Relaxed structures from a DFT study of one Ni atom on free-standing monolayer 1T-TiS2 with one S vacancy in the upper face

They can include metastable forms and reference structures, such as a clean host or a free molecule. Learned potentials proposed many of the starting structures, and made any amorphous part.

A slab (NiS31Ti16), relaxed in r2SCAN+rVV10:
48
Lattice="13.645 0 0 -6.8225 11.8169 0 0 0 17" pbc="T T F"
S 3.554 2.051 6.941
S 10.107 2.037 6.973
S 6.817 7.733 6.979
S 0.002 1.926 7.074
S 6.829 1.988 7.077
S -1.706 4.936 7.059
S 5.137 4.923 7.082
S 8.527 4.923 7.073
S 1.73 4.95 7.069
S -3.404 7.87 7.068
S 0.006 7.88 7.072
S 3.416 7.88 7.103
S -1.668 10.835 7.076
S 1.709 10.834 7.101
S -5.15 10.851 7.078
S 5.156 10.852 7.13
Ti 1.983 1.142 8.208
Ti 11.728 1.135 8.249
Ti 6.849 9.592 8.256
Ti -0.015 3.929 8.439
Ti 5.233 0.977 8.512
Ti 8.504 1.004 8.517
Ti 6.829 3.937 8.544
Ti 3.454 4.043 8.508
Ti 10.207 4.015 8.504
Ti 8.588 6.83 8.511
Ti -1.681 6.905 8.47
Ti 1.681 6.885 8.48
Ti 5.121 6.865 8.52
Ti -3.42 9.846 8.453
Ti -0.02 9.839 8.495
Ti 3.349 9.819 8.468
S 3.342 0.057 9.803
S 1.719 2.872 9.796
S 11.962 2.904 9.833
S 8.495 8.91 9.839
S 10.215 0.17 9.932
S 5.121 2.961 9.905
S 8.536 2.993 9.92
S -3.388 5.926 9.93
S -0.003 5.889 9.884
S 3.387 5.906 9.93
S 6.854 5.901 9.917
S 5.254 8.765 9.932
S -1.726 8.873 9.892
S 1.72 8.869 9.915
S -0.018 11.801 9.936
Ni 5.069 10.806 10.059

A slab (NiS31Ti16, net moment 1.3 μB), relaxed in r2SCAN+rVV10:
48
Lattice="13.645 0 0 -6.8225 11.8169 0 0 0 17" pbc="T T F"
S 3.574 2.043 7.019
S 10.067 2.039 7.012
S 6.823 7.695 7.004
S 6.825 1.979 7.1
S -1.727 4.89 7.136
S 1.725 4.892 7.141
S 8.524 4.896 7.144
S -3.401 7.809 7.115
S -0.001 7.849 7.107
S 3.406 7.805 7.114
S -5.114 10.792 7.096
S -1.681 10.796 7.104
S 1.683 10.79 7.095
S 5.12 10.793 7.094
S 5.123 4.892 7.152
S 0.002 1.799 7.363
Ti 2.071 0.99 8.31
Ti 11.57 0.984 8.297
Ti 6.823 9.524 8.254
Ti 5.244 0.937 8.541
Ti 8.402 0.942 8.535
Ti -0.008 4.111 8.469
Ti -1.718 6.929 8.523
Ti 1.703 6.923 8.514
Ti -3.408 9.817 8.498
Ti -0.005 9.814 8.516
Ti 3.383 9.821 8.485
Ti 3.459 3.907 8.615
Ti 6.828 3.909 8.593
Ti 10.194 3.908 8.608
Ti 5.059 6.786 8.582
Ti 8.583 6.776 8.582
Ni -0.004 1.858 9.526
S 5.194 8.877 9.843
S -1.724 8.832 9.945
S 1.713 8.836 9.938
S 8.441 8.881 9.853
S -3.42 11.763 9.909
S 3.417 11.763 9.903
S 1.83 2.847 9.969
S 11.809 2.849 9.963
S 5.145 2.906 9.984
S 8.49 2.902 9.984
S -0.002 5.887 9.961
S 3.402 5.91 9.982
S 6.82 5.884 9.971
S 10.231 5.91 9.988
S -0.006 11.736 9.996

A slab (NiS31Ti16), relaxed in r2SCAN+rVV10:
48
Lattice="13.645 0 0 -6.8225 11.8169 0 0 0 17" pbc="T T F"
Ni -5.051 8.8 6.806
S 6.762 7.741 7.146
S 3.543 2.058 7.204
S 10.092 2.051 7.205
S -3.272 7.798 7.234
S 6.819 2.003 7.316
S -1.698 4.91 7.332
S 1.715 4.927 7.345
S 8.503 4.917 7.313
S 0.025 7.876 7.327
S 3.41 7.866 7.349
S -1.672 10.832 7.305
S 1.691 10.828 7.326
S -5.177 10.884 7.259
S -0.008 1.891 7.398
S 5.109 4.918 7.352
S 5.141 10.874 7.36
Ti 1.99 1.126 8.49
Ti 11.637 1.142 8.515
Ti 6.794 9.588 8.485
Ti 5.216 0.971 8.75
Ti -0.026 3.924 8.713
Ti 8.564 6.85 8.711
Ti 1.655 6.897 8.72
Ti 0.012 9.841 8.748
Ti -3.404 9.863 8.667
Ti 3.387 9.861 8.722
Ti 8.428 0.991 8.762
Ti 6.824 3.937 8.803
Ti 3.445 4.003 8.782
Ti 10.197 4.024 8.75
Ti 5.063 6.846 8.795
Ti -1.707 6.914 8.76
S 3.344 0.013 10.061
S 10.285 0.037 10.099
S 1.729 2.859 10.073
S 11.92 2.895 10.091
S 6.847 5.931 10.147
S -1.739 8.876 10.13
S 5.178 8.885 10.079
S 8.463 8.917 10.056
S 5.12 2.948 10.168
S 8.525 2.965 10.168
S -3.408 5.934 10.171
S 0.007 5.885 10.15
S 3.411 5.912 10.19
S 1.717 8.867 10.151
S -0.01 11.779 10.194

A slab (NiS31Ti16, net moment 1.1 μB), relaxed in r2SCAN+rVV10:
48
Lattice="13.645 0 0 -6.8225 11.8169 0 0 0 17" pbc="T T F"
Ni 0.011 0.001 6.998
S 3.548 2.045 6.995
S 10.082 2.046 6.982
S -0.003 2.095 7.001
S 6.816 7.71 6.985
S -5.005 10.765 6.997
S 5.022 10.779 7.015
S 8.495 4.905 7.129
S -1.717 4.968 7.144
S -3.376 7.841 7.146
S 3.391 7.844 7.145
S 1.666 10.832 7.149
S 6.815 1.975 7.154
S 5.121 4.91 7.151
S 1.721 4.96 7.153
S -0.001 7.878 7.161
S -1.664 10.829 7.155
Ti 1.947 1.13 8.246
Ti 11.69 1.159 8.243
Ti 6.842 9.542 8.253
Ti -0.023 3.966 8.538
Ti -3.407 9.824 8.534
Ti 3.407 9.848 8.513
Ti 5.185 0.961 8.584
Ti 8.46 0.977 8.572
Ti 6.825 3.938 8.628
Ti 3.426 4.016 8.58
Ti 10.196 4.023 8.555
Ti 5.073 6.834 8.572
Ti 8.579 6.814 8.556
Ti -1.712 6.893 8.594
Ti 1.684 6.914 8.551
Ti 0 9.823 8.562
S 3.317 0.057 9.849
S 10.314 0.061 9.844
S 1.704 2.857 9.848
S 5.2 8.908 9.847
S 11.941 2.861 9.863
S 8.445 8.918 9.864
S 6.82 0.01 10.008
S 5.101 2.951 9.974
S 8.53 2.954 9.978
S -3.404 5.922 10.018
S 0.003 5.879 9.979
S 3.406 5.914 10.005
S 6.819 5.919 9.974
S -1.736 8.89 9.982
S 1.733 8.885 9.971

A slab (NiS31Ti16), relaxed in r2SCAN+rVV10:
48
Lattice="13.645 0 0 -6.8225 11.8169 0 0 0 17" pbc="T T F"
S 6.829 2.008 6.97
S 5.091 4.951 7.005
S 8.538 4.955 6.999
S -3.432 7.894 6.97
S -0.006 7.917 6.983
S 3.427 7.891 6.995
S 6.834 7.914 7.04
S -1.703 10.866 6.982
S 1.696 10.888 6.995
S 3.327 1.935 7.078
S 10.273 2.024 7.091
S -1.644 4.921 7.081
S 1.61 4.935 7.067
S -5.095 10.908 7.103
S 5.144 10.982 7.364
Ti 5.179 1.028 8.394
Ti 8.425 1.076 8.442
Ti 3.395 3.954 8.412
Ti 6.78 4.004 8.409
Ti 8.551 6.882 8.414
Ti -1.746 7.011 8.39
Ti 1.74 6.967 8.371
Ti -3.33 9.796 8.416
Ti 3.252 9.806 8.36
Ti -0.03 9.881 8.362
Ti 10.208 4.051 8.454
Ti 5.132 6.921 8.507
Ti 7.017 9.755 8.479
Ti 1.958 0.843 8.701
Ti 11.64 1.144 8.733
Ti -0.021 4.301 8.688
Ni 5.121 10.777 9.67
S 6.799 0.026 9.83
S 1.644 2.981 9.777
S 5.106 2.993 9.817
S 8.488 3.016 9.834
S 3.373 5.917 9.818
S 6.851 5.897 9.842
S 1.677 8.893 9.839
S 0.052 0.199 9.903
S -1.704 3.112 9.933
S -3.417 5.985 9.86
S -5.042 8.845 9.904
S -1.659 8.906 9.856
S 10.064 0.058 10.03
S 0.01 6.122 9.959
S 5.128 8.7 9.952
S -3.26 11.777 9.971

A slab (NiS31Ti16), relaxed in r2SCAN+rVV10:
48
Lattice="13.645 0 0 -6.8225 11.8169 0 0 0 17" pbc="T T F"
Ni 0.008 -0.001 7.004
S -0.005 2.09 7.012
S 3.548 2.052 6.996
S 10.081 2.052 6.986
S 6.814 7.712 6.991
S -5.005 10.766 7.001
S 5.019 10.78 7.019
S 6.814 1.987 7.144
S 8.496 4.91 7.128
S -1.719 4.967 7.147
S 1.666 10.83 7.149
S 5.118 4.917 7.151
S 1.721 4.958 7.158
S -3.378 7.844 7.151
S 3.392 7.846 7.153
S -0.002 7.88 7.168
S -1.665 10.826 7.154
Ti 1.957 1.122 8.25
Ti 11.677 1.154 8.253
Ti 6.844 9.548 8.255
Ti -0.024 3.956 8.54
Ti -3.403 9.832 8.545
Ti 3.404 9.858 8.525
Ti 5.194 0.966 8.574
Ti 8.449 0.981 8.565
Ti 6.822 3.939 8.623
Ti 3.427 4.012 8.582
Ti 10.188 4.02 8.557
Ti 5.071 6.839 8.576
Ti 8.579 6.818 8.558
Ti -1.713 6.891 8.592
Ti 1.68 6.913 8.553
Ti 0 9.832 8.57
S 5.206 8.907 9.85
S 3.321 0.052 9.858
S 10.312 0.055 9.855
S 1.709 2.853 9.85
S 11.938 2.86 9.866
S 8.445 8.917 9.867
S 5.106 2.95 9.975
S 8.53 2.954 9.978
S -3.401 5.921 10.014
S 0.005 5.877 9.98
S 3.409 5.912 10.003
S 6.821 5.918 9.975
S -1.734 8.886 9.985
S 1.736 8.88 9.974
S -0.001 11.815 10.008

A slab (NiS31Ti16), relaxed in r2SCAN+rVV10:
48
Lattice="13.645 0 0 -6.8225 11.8169 0 0 0 17" pbc="T T F"
S 10.099 2.051 6.703
S 6.826 7.723 6.705
S 0.006 1.94 6.827
S 3.542 2.045 6.756
S -1.735 4.945 6.804
S 1.721 4.927 6.829
S 8.484 4.902 6.834
S -3.407 7.843 6.808
S 0.011 7.885 6.795
S 3.424 7.869 6.814
S -1.696 10.846 6.83
S 1.702 10.848 6.813
S -5.14 10.854 6.829
S 6.824 1.99 6.859
S 5.135 4.916 6.86
S 5.194 10.878 6.861
Ti 1.88 1.088 7.957
Ti 11.678 1.169 7.988
Ti 6.849 9.532 7.993
Ti -0.045 3.99 8.175
Ti -1.705 6.898 8.226
Ti 1.691 6.93 8.202
Ti -3.391 9.789 8.18
Ti 0.02 9.826 8.206
Ti 3.45 9.875 8.176
Ti 5.176 0.975 8.282
Ti 8.439 0.981 8.263
Ti 6.816 3.934 8.334
Ti 3.432 3.999 8.278
Ti 10.177 4.02 8.263
Ti 5.065 6.822 8.265
Ti 8.566 6.803 8.268
S 10.308 0.046 9.563
S 11.943 2.892 9.576
S 1.655 3.031 9.649
S 0.005 5.921 9.619
S -1.696 8.864 9.624
S 1.734 8.882 9.617
S 5.19 8.907 9.565
S 8.472 8.901 9.579
S 5.089 2.942 9.699
S 8.529 2.948 9.686
S -3.376 5.934 9.689
S 6.815 5.916 9.685
S 3.396 5.953 9.679
S -3.373 11.739 9.65
S 0.029 11.787 9.682
Ni 1.848 1.071 10.297

A slab (NiS31Ti16, net moment 1.3 μB), relaxed in r2SCAN+rVV10:
48
Lattice="13.645 0 0 -6.8225 11.8169 0 0 0 17" pbc="T T F"
S 3.534 2.041 7.004
S 10.056 2.059 7.013
S 6.806 7.681 7.021
S 0 1.967 7.094
S 6.81 1.967 7.143
S -1.715 4.944 7.095
S 1.731 4.945 7.113
S 8.486 4.896 7.1
S -3.403 7.855 7.104
S -0.01 7.872 7.106
S 3.414 7.857 7.142
S -5.118 10.829 7.098
S -1.676 10.837 7.114
S 1.689 10.847 7.135
S 5.114 4.915 7.152
S 5.228 10.895 7.365
Ti 1.951 1.127 8.254
Ti 11.721 1.285 8.299
Ti 6.966 9.509 8.313
Ti -0.025 3.955 8.486
Ti 10.174 4.05 8.535
Ti 8.599 6.787 8.541
Ti -1.714 6.894 8.516
Ti 1.643 6.86 8.514
Ti 3.222 9.748 8.469
Ti -3.417 9.839 8.499
Ti -0.073 9.82 8.522
Ti 5.211 0.976 8.582
Ti 8.5 1.016 8.608
Ti 6.817 3.929 8.594
Ti 3.441 4.023 8.581
Ti 5.134 6.848 8.616
Ni 5.175 10.871 9.528
S 1.697 2.861 9.843
S 3.318 0.046 9.853
S -1.691 2.957 9.905
S -0.008 5.896 9.938
S -5.108 8.876 9.911
S -1.723 8.873 9.946
S 10.224 0.145 9.963
S 5.102 2.949 9.97
S 8.52 2.993 9.984
S -3.379 5.934 9.996
S 3.37 5.895 9.982
S 6.843 5.888 9.985
S 5.237 8.789 9.97
S 1.686 8.855 9.961
S -0.038 11.799 9.987

A slab (NiS31Ti16), relaxed in r2SCAN+rVV10:
48
Lattice="13.645 0 0 -6.8225 11.8169 0 0 0 17" pbc="T T F"
S 3.566 2.039 6.714
S 6.84 7.709 6.713
S 0.019 1.927 6.833
S 10.124 2.033 6.759
S -1.699 4.915 6.833
S 1.758 4.931 6.815
S 3.431 7.83 6.815
S -3.401 7.855 6.827
S 0.012 7.871 6.803
S -1.681 10.834 6.827
S 1.717 10.831 6.833
S 5.163 10.837 6.832
S 6.839 1.978 6.869
S 5.179 4.887 6.851
S 8.53 4.904 6.869
S -5.169 10.862 6.87
Ti 11.787 1.073 7.954
Ti 1.988 1.151 8
Ti 6.821 9.519 7.997
Ti 0.053 3.979 8.181
Ti -1.675 6.912 8.219
Ti 1.719 6.888 8.221
Ti -0.002 9.811 8.219
Ti 3.406 9.785 8.182
Ti -3.43 9.858 8.196
Ti 5.232 0.964 8.278
Ti 8.492 0.961 8.286
Ti 6.858 3.918 8.346
Ti 3.487 4.001 8.278
Ti 10.237 3.98 8.287
Ti 5.101 6.796 8.277
Ti 8.604 6.803 8.277
S 3.354 0.032 9.578
S 1.722 2.88 9.581
S 0.019 5.907 9.628
S 1.716 8.847 9.628
S -1.715 8.868 9.632
S 5.191 8.887 9.579
S 8.471 8.895 9.577
S 5.133 2.935 9.695
S 8.576 2.926 9.711
S -1.635 3.015 9.656
S -3.376 5.941 9.692
S 3.398 5.917 9.695
S 6.847 5.904 9.695
S 3.393 11.725 9.657
S -0.011 11.77 9.692
Ni 11.83 1.048 10.287
